Relaxed structures: Fm-3m YP(100) on P63/mmc Dy(10-10)

6 cells of YP(100) on 5 of Dy(10-10), with [01-3] along [2-423]; the film is strained by +3.4% and +0.9% in the plane and −0.3% along its normal. The learned potential PET-MAD placed the film on the substrate, for up to three pairs of terminations. DFT then relaxed up to 6 Å on each side of the interface, with the rest of the substrate held and the rest of the film rigid, and the same atoms of each slab alone.

The interface (40 Dy, 30 P and 30 Y atoms), relaxed in r2SCAN+rVV10:
100
Lattice="-7.2398 5.5633 0 -3.6199 -11.1267 0 0 0 38.4" pbc="T T F"
Dy -5.444 -6.955 7.122
Dy -9.064 -1.392 7.122
Dy -5.444 -1.392 7.122
Dy -1.824 -1.392 7.122
Dy -5.444 4.171 7.122
Dy -3.635 -9.741 8.231
Dy -7.255 -4.177 8.231
Dy -3.635 -4.177 8.231
Dy -7.255 1.386 8.231
Dy -3.635 1.386 8.231
Dy -7.247 -6.956 10.208
Dy -3.627 -6.956 10.208
Dy -7.247 -1.392 10.208
Dy -3.627 -1.392 10.208
Dy -7.247 4.171 10.208
Dy -9.053 -4.175 11.29
Dy -5.434 -4.175 11.29
Dy -1.814 -4.175 11.29
Dy -5.434 1.388 11.29
Dy -1.814 1.388 11.29
Dy -9.071 -6.916 13.468
Dy -5.467 -6.936 13.503
Dy -9.054 -1.392 13.502
Dy -5.404 -1.411 13.502
Dy -1.798 -1.432 13.464
Dy -3.624 1.392 14.342
Dy -3.682 -9.758 14.441
Dy -7.271 -4.16 14.399
Dy -3.596 -4.189 14.395
Dy -7.185 1.409 14.443
Dy -3.445 -1.427 16.446
Dy -7.423 -6.916 16.463
Dy -3.657 -6.87 16.684
Dy -7.207 -1.477 16.692
Dy -7.24 4.17 16.822
Dy -5.537 -9.37 17.282
Dy -9.307 -4.171 17.319
Dy -5.428 -4.175 17.308
Dy -1.567 -4.169 17.315
Dy -5.322 1.018 17.284
P -3.618 -8.042 19.501
P -9.047 -6.036 19.474
P -1.8 -2.333 19.494
P -7.231 -0.324 19.507
P -3.615 1.381 19.659
Y -6.312 -6.941 19.916
Y -4.534 -1.424 19.913
Y -2.796 -5.226 20.034
P -5.423 -4.183 19.981
Y -8.048 -3.143 20.033
Y -0.901 0.357 20.022
Y -6.328 2.402 20.024
P -6.325 -6.983 22.641
P -4.521 -1.382 22.641
Y -3.617 -7.915 22.671
Y -9.022 -6.028 22.686
P -2.703 -5.133 22.685
Y -5.423 -4.182 22.728
P -8.144 -3.233 22.683
Y -1.824 -2.338 22.684
Y -7.229 -0.451 22.671
P -0.888 0.43 22.678
Y -3.614 1.38 22.668
P -6.338 2.332 22.678
P -3.613 -7.892 25.478
Y -6.328 -6.964 25.478
P -9.043 -6.037 25.478
Y -2.708 -5.11 25.478
P -5.423 -4.183 25.478
Y -8.138 -3.255 25.478
P -1.803 -2.328 25.478
Y -4.518 -1.401 25.478
P -7.233 -0.474 25.478
Y -0.898 0.453 25.478
P -3.613 1.381 25.478
Y -6.328 2.308 25.478
Y -3.611 -7.891 28.314
P -6.329 -6.965 28.284
Y -9.041 -6.037 28.314
P -2.709 -5.11 28.284
Y -5.421 -4.182 28.314
P -8.139 -3.256 28.284
Y -1.801 -2.328 28.314
P -4.519 -1.401 28.284
Y -7.231 -0.474 28.314
P -0.899 0.453 28.284
Y -3.611 1.381 28.314
P -6.329 2.307 28.284
Y -6.326 -6.965 31.02
Y -2.706 -5.111 31.02
Y -8.136 -3.256 31.02
Y -4.516 -1.402 31.02
Y -0.896 0.453 31.02
Y -6.326 2.307 31.02
P -3.609 -7.891 31.141
P -9.039 -6.037 31.141
P -5.419 -4.183 31.141
P -1.799 -2.328 31.141
P -7.229 -0.474 31.141
P -3.609 1.381 31.141

The strained slab of Fm-3m YP(100) alone (30 P and 30 Y atoms), relaxed in r2SCAN+rVV10:
60
Lattice="-7.2398 5.5633 0 -3.6199 -11.1267 0 0 0 25.6" pbc="T T F"
P -3.607 -7.892 7.137
P -9.037 -6.038 7.137
P -5.417 -4.183 7.137
P -1.797 -2.329 7.137
P -7.227 -0.475 7.137
P -3.607 1.38 7.137
Y -6.322 -6.965 7.259
Y -2.703 -5.111 7.259
Y -8.133 -3.256 7.259
Y -4.513 -1.402 7.259
Y -0.893 0.452 7.259
Y -6.322 2.307 7.259
Y -3.608 -7.892 9.973
P -6.323 -6.965 9.991
Y -9.038 -6.038 9.973
P -2.703 -5.111 9.991
Y -5.418 -4.184 9.973
P -8.133 -3.256 9.991
Y -1.798 -2.329 9.973
P -4.513 -1.402 9.991
Y -7.228 -0.475 9.973
P -0.893 0.453 9.991
Y -3.608 1.38 9.973
P -6.323 2.307 9.991
P -3.608 -7.892 12.801
Y -6.323 -6.965 12.801
P -9.038 -6.037 12.801
Y -2.703 -5.11 12.801
P -5.418 -4.183 12.801
Y -8.133 -3.256 12.801
P -1.798 -2.329 12.801
Y -4.513 -1.401 12.801
P -7.228 -0.474 12.801
Y -0.893 0.453 12.801
P -3.608 1.38 12.801
Y -6.323 2.308 12.801
Y -3.606 -7.891 15.637
P -6.324 -6.965 15.606
Y -9.036 -6.037 15.637
P -2.704 -5.111 15.606
Y -5.416 -4.183 15.637
P -8.134 -3.256 15.606
Y -1.796 -2.328 15.637
P -4.514 -1.402 15.606
Y -7.226 -0.474 15.637
P -0.894 0.453 15.606
Y -3.606 1.381 15.637
P -6.324 2.307 15.606
Y -6.321 -6.965 18.342
Y -2.701 -5.111 18.342
Y -8.131 -3.256 18.342
Y -4.511 -1.402 18.342
Y -0.891 0.452 18.342
Y -6.321 2.307 18.342
P -3.604 -7.892 18.464
P -9.034 -6.037 18.464
P -5.414 -4.183 18.464
P -1.794 -2.328 18.464
P -7.224 -0.474 18.464
P -3.604 1.381 18.464
